Relaxed structures: amorphous Ga40Zn36In24 oxide

A learned potential made each cell by melting and quenching, and DFT then relaxed it at 0 K.

A cell of the glass, with its volume free (Ga18In10O58Zn16), relaxed in r2SCAN+rVV10:
102
Lattice="10.7304 0 0 0 10.7304 0 0 0 10.7304" pbc="T T T"
O 1.934 3.095 0.136
Ga 6.027 8.732 0.054
O 8.064 2.089 0.198
O 5.087 4.061 0.53
O 10.719 0.927 0.719
Zn 6.277 2.485 0.717
Ga 4.032 0.172 0.833
O 10.105 3.963 0.826
O 0.089 8.642 0.846
O 6.432 7.096 0.886
Zn 3.524 3.182 1.178
Ga 0.531 2.557 1.285
Zn 1.203 10.303 1.251
O 9.014 6.74 1.391
In 2.121 7.422 1.456
O 5.325 9.698 1.523
Zn 5.308 5.576 1.713
O 8.304 9.963 1.798
O 3.392 1.364 2.047
Ga 10.165 5.389 1.977
Ga 9.579 8.708 2.301
O 3.844 6.675 2.429
O 2.48 9.192 2.479
O 0.961 6.18 2.631
O 6.531 2.175 2.714
Zn 7.562 6.694 2.729
In 6.801 0.105 2.949
O 1.192 2.943 2.957
O 3.713 3.78 3.068
Zn 8.065 3.398 3.241
O 6.619 4.982 3.254
In 4.541 8.598 3.265
O 0.004 9.904 3.281
O 9.377 1.978 3.53
O 9.52 4.798 3.649
Ga 2.722 2.071 3.664
Zn 2.703 5.285 3.715
Zn 5.404 3.33 3.833
O 9.036 7.719 3.839
O 6.361 7.684 3.903
Ga 1.685 9.464 4.208
Ga 9.807 0.404 4.344
O 5.291 10.354 4.278
Zn 10.625 3.253 4.384
O 2.012 0.512 4.522
O 8.07 10.435 4.658
In 10.453 6.534 4.791
O 3.304 8.603 4.968
In 5.996 6.05 5.23
Zn 7.632 8.573 5.163
O 1.535 5.655 5.263
O 3.05 2.652 5.433
O 3.963 5.81 5.442
O 0.845 8.298 5.488
O 5.716 3.687 5.701
Ga 2.551 7.152 5.891
Zn 7.305 0.815 6.018
O 10.477 0.345 6.111
Zn 4.758 9.675 6.089
O 0.231 3.023 6.222
O 8.347 2.337 6.294
In 1.957 1.211 6.493
O 5.756 7.914 6.484
O 7.521 5.451 6.568
In 3.816 4.108 6.708
O 10.075 6.069 6.827
Ga 7.2 3.638 6.873
O 8.617 8.462 6.886
Zn 10.473 9.251 6.899
Ga 0.075 4.488 7.331
O 6.2 10.683 7.257
O 3.489 10.652 7.38
Ga 9.871 1.734 7.469
O 3.033 7.508 7.64
Ga 8.485 6.721 7.659
Ga 5.237 7.275 8.135
Zn 7.703 9.719 8.138
O 3.574 2.663 8.234
O 1.723 4.523 8.177
O 0.95 1.513 8.3
In 5.092 1.276 8.423
O 6.398 2.991 8.393
O 4.559 5.487 8.389
O 8.995 0.447 8.534
O 9.654 3.484 8.505
O 0.641 9.042 8.588
O 6.975 6.906 8.828
In 2.738 9.277 8.785
Zn 2.709 6.012 8.911
Ga 1.932 2.846 9.075
O 9.456 6.796 9.378
Zn 5.834 4.508 9.486
O 4.718 8.497 9.481
Ga 0.128 7.845 9.86
O 7.568 9.365 10.022
Ga 8.866 3.541 10.162
O 1.764 6.963 10.243
O 7.571 4.78 10.421
O 5.176 1.129 10.482
Ga 7.92 6.59 10.49
In 8.886 0.219 10.649
O 2.654 10.152 10.649

A cell of the glass, with its volume free (Ga17In11O57Zn15), relaxed in r2SCAN+rVV10:
100
Lattice="10.6348 0 0 0 10.6348 0 0 0 10.6348" pbc="T T T"
O 2.404 6.611 0.36
O 5.053 6.621 0.438
Ga 6.497 7.857 0.41
Ga 7.29 2.642 0.548
O 4.495 3.818 0.644
O 4.785 9.135 0.573
Ga 8.698 5.849 0.747
O 3.179 1.114 0.925
O 1.578 3.645 0.868
Ga 4.899 0.28 1.03
In 0.105 8.47 1.069
O 10.228 10.483 1.093
Ga 3.597 7.791 1.24
Zn 1.073 5.483 1.269
O 7.665 4.447 1.404
Ga 3.131 2.949 1.506
Zn 5.712 5.162 1.584
O 2.066 8.928 1.586
O 10.033 6.653 1.798
O 7.323 7.07 1.878
Zn 2.109 0.14 2.272
O 6.948 2.312 2.363
O 8.078 9.669 2.769
O 5.029 0.138 2.911
O 10.071 4.2 2.962
Zn 6.999 0.54 3.097
Ga 8.266 3.584 3.061
O 1.585 6.092 3.141
O 3.831 7.68 3.124
In 9.789 0.082 3.29
O 3.218 3.028 3.33
O 0.931 1.168 3.39
O 5.222 4.944 3.362
Ga 7.723 7.965 3.422
O 0.158 8.848 3.443
Ga 1.975 8.227 3.585
Ga 10.416 5.875 3.751
O 8.909 1.96 3.984
In 3.319 5.255 3.998
O 2.774 9.959 4.021
Zn 0.137 2.787 4.099
Ga 4.56 9.18 4.117
In 4.668 1.894 4.32
O 8.986 7.029 4.466
O 6.341 8.452 4.567
O 7.826 4.385 4.745
O 6.437 0.864 4.997
Zn 5.955 5.136 5.118
Zn 1.743 0.626 5.182
O 1.591 7.577 5.295
O 10.418 5.209 5.561
In 10.43 8.486 5.641
O 9.191 10.205 5.558
In 7.556 2.495 5.665
O 4.392 6.355 5.681
O 5.503 3.284 5.813
Zn 7.23 9.931 5.797
O 3.395 1.41 5.938
O 2.5 4.476 5.853
O 0.448 2.004 5.995
O 4.392 9.125 5.999
Ga 8.704 5.802 6.095
Zn 2.626 6.479 6.441
O 6.89 6.258 6.509
Ga 5.547 7.697 6.486
Zn 0.736 3.836 6.554
O 0.989 10.043 6.815
Ga 10.046 0.663 6.941
In 3.736 3.28 7
Zn 3.497 10.441 7.001
O 9.5 7.38 7.208
O 8.586 1.867 7.265
O 6.772 9.026 7.395
O 8.723 4.891 7.833
O 1.952 6.955 8.163
O 1.092 4.262 8.407
O 5.112 7.297 8.395
Zn 1.451 8.866 8.422
O 4.617 4.597 8.494
In 6.642 5.57 8.513
In 10.593 6.112 8.611
O 9.549 10.448 8.593
O 3.841 2.038 8.669
Zn 8.545 3.148 8.65
In 8.482 8.635 8.684
O 3.243 9.831 8.812
Zn 5.315 9.222 8.989
In 3.574 6.185 9.364
O 6.798 3.628 9.538
Zn 2.592 0.877 9.597
O 0.813 1.606 9.562
O 10.53 8.1 9.634
Ga 5.011 3.004 9.696
O 7.778 6.698 9.93
Ga 0.571 3.412 9.982
O 7.066 9.302 10.077
Ga 9.914 0.696 10.155
O 8.986 2.291 10.416
O 10.138 4.992 10.389
O 5.886 1.432 10.624

A cell of the glass, with its volume free (Ga17In11O58Zn16), relaxed in r2SCAN+rVV10:
102
Lattice="10.8715 0 0 0 10.8715 0 0 0 10.8715" pbc="T T T"
In 1.742 9.113 0.115
Ga 0.77 6.206 0.169
O 9.991 2.319 0.323
In 5.144 6.567 0.308
Ga 9.858 0.476 0.434
O 6.052 8.521 0.469
Ga 8.576 6.163 0.647
O 1.914 4.913 0.718
O 8.832 7.95 0.967
O 4.88 0.685 1.306
O 3.457 7.579 1.294
O 7.088 3.511 1.37
O 0.792 7.607 1.416
Zn 6.546 1.611 1.498
In 4.635 9.441 1.673
Zn 9.044 3.265 1.761
In 2.939 1.412 1.938
O 2.52 10.132 1.899
O 9.762 10.542 2.078
In 3.359 5.083 2.185
Zn 10.21 8.679 2.226
O 5.275 5.797 2.288
O 8.447 5.476 2.394
Ga 2.226 7.842 2.759
Ga 6.628 4.744 2.9
O 7.813 1.245 2.972
O 3.033 3.259 3.137
O 1.173 1.144 3.229
O 6.096 9.688 3.258
Zn 10.024 1.101 3.43
O 10.098 3.121 3.395
Zn 7.996 10.159 3.366
O 0.843 8.875 3.617
O 2.372 6.218 3.663
Zn 1.178 2.984 3.848
Ga 8.676 6.693 3.817
O 9.023 8.483 3.895
O 3.459 8.881 3.881
Ga 2.032 10.426 3.872
O 3.677 0.806 4.051
O 6.024 3.474 4.133
O 7.012 6.207 4.372
Ga 5.032 10.49 4.475
Zn 7.326 2.063 4.64
In 4.259 2.697 4.891
Zn 0.991 5.83 4.891
O 9.905 5.92 4.978
O 9.501 0.156 5.093
Zn 9.737 3.949 5.148
In 10.62 9.232 5.356
O 0.889 3.914 5.548
O 5.971 0.941 5.594
In 3.415 7.897 5.701
O 1.53 10.356 5.692
Ga 6.617 6.964 5.97
O 8.412 2.911 6.059
O 4.554 9.728 6.106
O 4.846 6.484 6.247
O 1.45 7.221 6.189
O 3.481 3.719 6.489
O 7.036 8.733 6.451
Zn 9.405 1.217 6.698
Ga 6.175 10.456 6.934
Zn 9.715 6.408 6.982
Zn 2.875 10.475 6.991
O 7.768 6.016 7.142
O 9.955 8.367 7.092
Ga 1.587 4.179 7.291
Zn 7.478 3.979 7.368
Ga 4.383 5.104 7.451
O 7.951 0.084 7.644
Ga 8.418 9.127 7.702
O 10.775 5.094 7.841
O 2.996 8.567 7.82
Ga 1.756 7.154 8.036
O 2.699 5.542 8.107
O 3.05 0.906 8.285
O 10.285 1.704 8.305
O 5.822 4.397 8.296
O 5.541 10.249 8.659
Zn 6.928 6.582 8.802
O 1.452 3.351 8.973
Ga 4.468 8.773 8.984
O 5.036 7.051 9.105
In 1.259 1.26 9.224
Zn 7.765 1.316 9.248
O 8.061 3.339 9.163
O 7.988 8.202 9.191
In 10.123 3.643 9.372
O 1.127 7.464 9.706
In 4.407 0.809 9.939
O 6.104 1.965 10.12
Zn 2.864 3.828 10.239
Ga 6.351 3.843 10.231
O 3.629 9.68 10.369
O 0.414 10.586 10.365
O 7.083 5.69 10.552
O 8.177 10.83 10.66
O 2.704 1.887 10.821
O 4.586 4.47 10.824
O 10.042 5.311 10.797
Ga 7.72 9.042 10.809

A cell of the glass, with its volume free (Ga18In10O58Zn16), relaxed in r2SCAN+rVV10:
102
Lattice="10.7447 0 0 0 10.7447 0 0 0 10.7447" pbc="T T T"
O 10.591 1.967 0.004
Ga 10.034 7.853 0.01
O 8.12 1.078 0.064
Zn 9.833 5.172 0.082
O 6.252 9.472 0.199
Ga 4.373 3.02 0.277
O 8.38 3.978 0.484
O 2.53 2.85 0.582
O 9.4 9.499 0.66
In 1.749 0.923 0.807
O 1.016 5.147 0.801
O 1.198 8.165 0.948
O 3.506 10.355 0.894
Ga 6.934 4.883 1.131
Zn 5.013 8.032 1.174
Zn 7.512 10.354 1.291
O 3.702 6.379 1.431
O 5.441 3.805 1.513
O 9.536 6.729 1.468
In 9.06 2.264 1.62
Ga 1.876 6.573 1.667
Zn 1.362 3.698 2.045
Zn 0.122 9.348 2.157
O 0.295 0.462 2.283
O 6.544 5.954 2.644
O 7.886 0.683 2.816
O 2.629 1.497 2.867
O 10.627 2.956 2.997
In 4.535 5.169 2.993
O 4.92 8.664 3.01
In 3.787 10.419 3.019
O 7.953 3.437 3.179
Ga 10.01 6.929 3.212
O 1.106 6.768 3.338
O 2.526 4.422 3.415
O 9.862 8.718 3.734
In 6.522 2.13 3.926
Ga 0.96 0.976 4.003
Ga 3.18 2.783 4.085
O 4.869 3.382 4.164
Ga 9.505 3.806 4.183
Zn 8.616 10.268 4.167
O 5.15 0.575 4.299
O 9.174 5.68 4.267
Ga 7.306 5.767 4.337
O 2.02 10.026 4.283
Zn 2.096 5.888 4.746
O 4.073 6.385 4.709
Ga 5.08 7.923 4.707
O 10.216 0.397 5.067
O 6.876 7.434 5.052
O 1.794 2.264 5.222
Zn 0.287 9.225 5.336
O 6.669 4.621 5.619
O 7.155 1.895 5.931
O 9.52 3.31 5.896
O 7.644 9.999 5.852
Zn 2.962 10.079 6.019
O 4.649 9.027 6.176
Zn 9.051 1.276 6.345
In 5.774 0.299 6.361
O 1.267 6.191 6.432
Ga 7.871 8.265 6.4
O 9.692 8.003 6.572
O 3.5 4.122 6.665
O 3.724 0.987 6.854
Ga 2.667 2.502 6.854
Ga 7.928 3.685 6.868
Ga 5.283 4.564 6.883
O 1.307 9.805 7
Zn 2.887 5.975 7.344
O 8.373 5.447 7.514
In 10.355 6.252 7.743
O 4.869 6.211 7.773
Zn 4.934 8.317 8.035
Zn 10.483 9.259 7.955
O 8.739 2.265 8.089
O 6.377 3.593 8.052
O 6.98 7.968 8.069
Zn 2.065 0.347 8.378
O 1.625 2.329 8.38
O 6.127 0.053 8.476
O 9.103 10.29 8.701
Zn 10.416 2.704 8.837
Ga 7.423 6.266 8.88
O 3.544 9.863 8.878
O 0.017 4.602 9.046
In 6.973 1.908 9.21
O 0.381 7.86 9.152
Zn 7.427 9.505 9.244
O 2.564 6.284 9.267
O 4.045 4.177 9.64
Ga 4.469 5.992 9.735
O 8.994 6.714 9.703
In 1.935 4.277 9.76
In 2.296 8.441 9.862
O 4.457 7.849 10.025
O 1.01 10.463 9.966
Ga 4.801 10.507 10.151
Ga 9.852 0.246 10.252
O 6.321 5.837 10.321
O 5.245 1.557 10.433

A cell of the glass, with its volume free (Ga18In10O58Zn16), relaxed in r2SCAN+rVV10:
102
Lattice="10.9049 0 0 0 10.9049 0 0 0 10.9049" pbc="T T T"
O 4.414 10.053 0.238
Ga 6.426 3.213 0.315
O 2.269 5.028 0.589
O 0.966 9.388 0.624
O 9.061 9.985 0.554
Zn 4.998 8.191 0.766
Zn 4.125 4.755 0.86
Zn 8.503 7.044 0.851
O 1.048 1.471 0.973
O 10.684 4.111 1.009
O 10.472 7.126 1.109
Ga 8.917 4.214 1.236
O 4.96 3.008 1.429
O 6.509 0.194 1.64
O 6.935 8.091 1.635
O 7.768 2.86 1.749
In 0.825 5.705 2.011
Ga 7.757 9.781 2.013
O 5.114 5.626 2.235
O 8.357 5.653 2.23
Zn 10.727 8.857 2.17
O 3.965 8.329 2.344
Zn 4.975 1.414 2.41
Ga 1.681 1.108 2.696
O 3.394 0.514 2.938
In 6.704 6.565 3.186
O 9.095 9.326 3.195
O 2.57 5.642 3.414
Zn 4.473 9.847 3.432
O 1.126 7.921 3.462
O 0.563 10.783 3.641
In 7.31 3.131 3.722
Ga 3.045 7.487 3.655
O 1.272 2.498 3.829
Ga 4.42 5.001 3.892
O 0.051 5.142 3.858
O 6.401 9.759 4.136
O 5.683 1.792 4.331
Zn 9.634 10.809 4.352
O 8.366 1.394 4.534
Ga 1.633 4.225 4.492
O 6.206 4.687 4.482
O 4.7 6.829 4.613
Ga 1.267 9.365 4.585
O 3.114 9.15 4.848
O 8.031 6.783 4.889
Ga 6.795 0.431 4.979
O 3.467 3.842 4.956
Ga 9.639 5.746 4.96
O 8.659 4.125 5.168
Zn 7.729 8.644 5.315
Zn 1.419 1.766 5.664
Zn 4.312 2.277 5.719
Zn 9.484 2.566 5.796
O 8.998 9.888 5.995
O 0.901 3.701 6.173
Zn 7.118 5.132 6.2
Ga 5.034 7.12 6.396
O 0.883 9.472 6.401
O 2.956 0.999 6.457
O 10.662 1.16 6.512
O 10.478 6.332 6.529
O 6.508 0.377 6.793
O 6.36 8.374 6.809
In 2.858 9.715 6.96
O 3.54 7.744 7.223
Ga 10.258 10.034 7.311
O 5.568 5.66 7.395
O 5.092 2.879 7.457
In 0.966 5.021 7.699
O 8.663 2.702 7.783
Ga 5.9 9.823 7.823
O 8.178 5.51 7.858
In 6.794 1.917 8.114
Ga 9.458 6.848 8.064
Ga 10.29 1.802 8.211
O 4.229 10.391 8.33
O 2.901 5.309 8.425
Zn 3.03 1.161 8.494
O 10.028 8.575 8.554
Ga 4.177 3.949 8.661
O 9.724 0.207 8.889
Ga 3.522 7.004 8.929
O 0.098 3.259 9.045
Zn 9.211 4.255 9.077
O 1.55 0.079 9.203
O 10.709 5.935 9.195
In 6.599 6.009 9.292
O 6.831 10.086 9.378
O 2.999 2.759 9.492
O 2.27 8.113 9.571
Zn 8.473 9.235 9.764
O 8.194 7.263 9.859
O 5.016 7.225 9.977
O 6.35 1.738 10.093
O 5.321 4.456 10.069
In 0.422 7.721 10.222
Zn 2.703 9.868 10.412
O 7.912 4.336 10.511
In 10.864 0.082 10.724
Ga 5.926 0.054 10.769
In 1.399 3.259 10.787

A cell of the glass, with its volume free (Ga17In11O57Zn15), relaxed in r2SCAN+rVV10:
100
Lattice="10.7526 0 0 0 10.7526 0 0 0 10.7526" pbc="T T T"
In 5.859 1.659 0.134
Ga 0.114 6.477 0.058
O 4.991 8.616 0.167
O 1.415 5.268 0.393
Ga 8.834 1.146 0.54
O 9.943 2.973 0.553
Zn 5.342 4.446 0.581
O 7.136 0.075 0.699
Ga 2.711 1.888 0.798
O 4.341 6.025 0.798
In 8.588 4.584 0.935
Zn 0.722 10.161 0.939
O 4.129 0.709 0.962
O 6.743 3.264 1.433
Ga 8.241 7.642 1.435
O 3.646 3.301 1.481
O 9.649 6.465 1.485
O 1.266 1.275 1.787
Zn 4.788 7.53 1.984
In 2.73 5.201 2.092
O 6.951 6.616 2.338
O 8.864 1.341 2.433
Zn 6.441 10.222 2.455
In 10.539 2.737 2.579
O 2.894 7.271 2.719
O 8.136 9.002 2.728
O 0.716 9.488 2.83
Ga 7.347 2.264 2.984
O 8.941 4.159 2.977
O 5.843 1.18 3.095
Zn 4.443 2.576 3.244
O 1.146 4.259 3.185
O 5.569 8.692 3.325
O 4.558 4.633 3.435
Zn 6.494 4.956 3.422
Zn 1.747 0.589 3.51
Zn 9.777 9.289 3.709
Ga 1.953 8.403 3.781
Ga 7.351 7.699 4.033
Zn 9.457 5.568 4.191
O 6.88 3.239 4.448
O 0.248 1.698 4.489
O 2.959 2.062 4.462
O 9.383 7.461 4.547
O 2.856 9.998 4.458
O 7.249 5.98 4.923
In 1.233 3.553 5.126
In 4.671 8.996 5.184
Zn 4.295 4.906 5.255
O 1.491 7.736 5.413
O 9.609 9.944 5.594
O 6.747 8.534 5.681
Ga 3.12 0.827 5.815
O 10.04 4.422 5.767
O 4.34 7.027 5.867
Ga 10.506 0.744 6.041
In 7.978 3.497 6.103
O 2.613 4.617 6.122
In 10.432 7.965 6.415
O 4.585 10.675 6.376
In 6.277 6.524 6.671
O 1.481 0.948 6.804
O 5.537 4.526 6.757
Zn 7.992 9.335 6.801
O 9.336 1.835 6.924
In 2.522 6.552 6.977
O 6.801 2.21 7.453
O 3.595 2.295 7.496
O 0.523 6.442 7.586
Zn 5.253 1.103 7.707
O 8.211 4.87 7.705
Ga 10.19 4.958 7.72
O 8.823 7.795 7.888
O 0.158 9.498 7.984
Ga 1.822 2.224 8.143
Ga 4.345 3.925 8.055
Ga 8.2 1.282 8.243
O 0.522 3.536 8.239
O 3.032 8.093 8.457
O 8.038 10.229 8.5
O 3.484 5.423 8.601
O 6.247 7.191 8.608
Zn 7.12 3.79 8.999
Ga 1.538 8.918 9.048
Ga 8.016 6.569 9.179
O 5.278 0.113 9.349
Ga 9.543 9.178 9.337
O 5.271 3.326 9.633
O 9.703 5.572 9.642
In 4.411 6.947 9.658
O 7.92 2.09 9.882
O 1.983 2.245 9.942
Zn 6.679 9.493 9.974
Zn 0.669 3.715 10.221
O 0.29 8.214 10.306
O 2.182 10.091 10.324
O 7.153 5.297 10.36
O 8.142 8.16 10.41
Ga 3.981 10.097 10.473
O 9.926 10.604 10.597
